Relaxed structures: MoTe2 on GaTe

In the stack, the two sheets are strained by up to about 3% to share a cell.

The stack (Ga6Mo4Te14), relaxed in r2SCAN+rVV10:
24
Lattice="7.0627 0 0 -3.5313 6.1164 0 0 0 26.4456" pbc="T T F"
Te 2.354 0 7.002
Te -1.177 2.039 7.002
Te 2.354 4.078 7.002
Ga 0 0 8.26
Ga 3.531 2.039 8.262
Ga 0 4.078 8.261
Ga 0 0 10.69
Ga 3.531 2.039 10.688
Ga 0 4.077 10.69
Te 2.356 0.004 11.946
Te 5.883 2.039 11.95
Te 2.355 4.073 11.949
Te 0.313 2.21 15.849
Te 3.84 2.209 15.846
Te -1.457 5.263 15.854
Te 2.075 5.271 15.851
Mo 2.076 3.229 17.65
Mo 0.31 0.17 17.651
Mo 3.841 0.17 17.65
Mo -1.456 3.227 17.65
Te 0.31 2.209 19.449
Te 3.841 2.209 19.449
Te -1.456 5.267 19.449
Te 2.076 5.267 19.449
